Relaxed structures: Fm-3m Rh(100) on Cmce Bi2TeO6(010)

4 cells of Rh(100) on 1 of Bi2TeO6(010), with [01-1] along [100]; the film is strained by +0.1% and −0.1% in the plane and +0.1% along its normal. The learned potential PET-MAD placed the film on the substrate, for up to three pairs of terminations. DFT then relaxed up to 6 Å on each side of the interface, with the rest of the substrate held and the rest of the film rigid, and the same atoms of each slab alone.

The interface (Bi12O36Rh28Te6), relaxed in r2SCAN+rVV10:
82
Lattice="5.362 0 0 0 5.3732 0 0 0 51.2" pbc="T T F"
O 1.271 0.973 6.86
O 3.954 1.718 6.858
Bi 2.907 0.309 7.909
Bi 0.225 2.377 7.917
O 5.21 0.562 9.182
O 2.529 2.119 9.185
O 4.227 3.772 10.501
O 1.545 4.285 10.5
Te 5.325 0.004 10.991
Te 2.643 2.679 10.992
O 3.744 1.099 11.458
O 1.063 1.587 11.455
O 2.681 3.08 12.829
O 0 4.98 12.829
Bi 0 2.739 13.843
Bi 2.681 5.321 13.843
O 1.341 1.343 15.149
O 4.021 1.343 15.149
O 1.341 4.03 15.11
O 4.021 4.03 15.11
Bi 0 0.052 16.416
Bi 2.681 2.635 16.416
O 2.681 0.393 17.43
O 0 2.293 17.43
O 1.341 4.03 18.811
O 4.021 4.03 18.811
Te 2.681 0 19.252
Te 0 2.687 19.252
O 1.341 1.343 19.694
O 4.021 1.343 19.694
O 0 3.08 21.074
O 2.681 4.98 21.074
Bi 2.681 2.739 22.088
Bi 0 5.321 22.088
O 1.341 1.343 23.394
O 4.021 1.343 23.394
O 1.341 4.03 23.356
O 4.021 4.03 23.356
Bi 2.681 0.052 24.662
Bi 0 2.635 24.662
O 0 0.393 25.676
O 2.681 2.293 25.676
O 4.309 3.778 27.104
O 1.631 4.286 27.104
Te 2.714 2.69 27.508
Te 0.033 5.372 27.509
O 3.818 1.089 27.964
O 1.141 1.598 27.961
O 2.82 3.14 29.341
O 0.143 4.923 29.34
Bi 2.324 5.315 30.412
Bi 5.006 2.696 30.466
O 1.132 3.932 31.553
O 3.814 4.132 31.553
Rh 1.158 0.055 33.036
Rh 3.835 2.635 33.04
Rh 3.858 0.078 33.086
Rh 1.177 2.611 33.088
Rh 2.504 1.331 34.929
Rh 5.186 1.356 34.928
Rh 2.506 4.039 34.956
Rh 5.187 4.026 34.955
Rh 1.163 0.003 36.826
Rh 1.168 2.695 36.827
Rh 3.844 2.687 36.825
Rh 3.849 5.368 36.827
Rh 2.505 1.345 38.715
Rh 5.186 1.345 38.715
Rh 2.505 4.032 38.715
Rh 5.186 4.032 38.715
Rh 1.165 0.002 40.609
Rh 3.846 0.002 40.609
Rh 1.165 2.688 40.609
Rh 3.846 2.688 40.609
Rh 2.507 1.343 42.502
Rh 5.188 1.343 42.502
Rh 2.507 4.029 42.502
Rh 5.188 4.029 42.502
Rh 1.17 2.685 44.31
Rh 3.851 2.685 44.31
Rh 1.17 5.372 44.31
Rh 3.851 5.372 44.31

The strained slab of Fm-3m Rh(100) alone (Rh28), relaxed in r2SCAN+rVV10:
28
Lattice="5.362 0 0 0 5.3732 0 0 0 25.6" pbc="T T F"
Rh 1.189 2.684 7.206
Rh 3.87 2.684 7.207
Rh 1.187 5.371 7.208
Rh 3.869 5.371 7.207
Rh 2.525 1.342 9.014
Rh 5.207 1.342 9.015
Rh 2.524 4.028 9.014
Rh 5.206 4.029 9.015
Rh 1.184 0.001 10.908
Rh 3.865 0.001 10.908
Rh 1.183 2.687 10.907
Rh 3.864 2.687 10.908
Rh 2.524 1.344 12.8
Rh 5.205 1.344 12.8
Rh 2.524 4.031 12.8
Rh 5.205 4.031 12.8
Rh 1.184 0.001 14.693
Rh 3.865 0.001 14.693
Rh 1.184 2.688 14.693
Rh 3.865 2.688 14.693
Rh 2.525 1.342 16.587
Rh 5.206 1.342 16.587
Rh 2.525 4.029 16.587
Rh 5.206 4.029 16.587
Rh 1.188 2.685 18.394
Rh 3.869 2.685 18.394
Rh 1.188 5.371 18.394
Rh 3.869 5.371 18.394
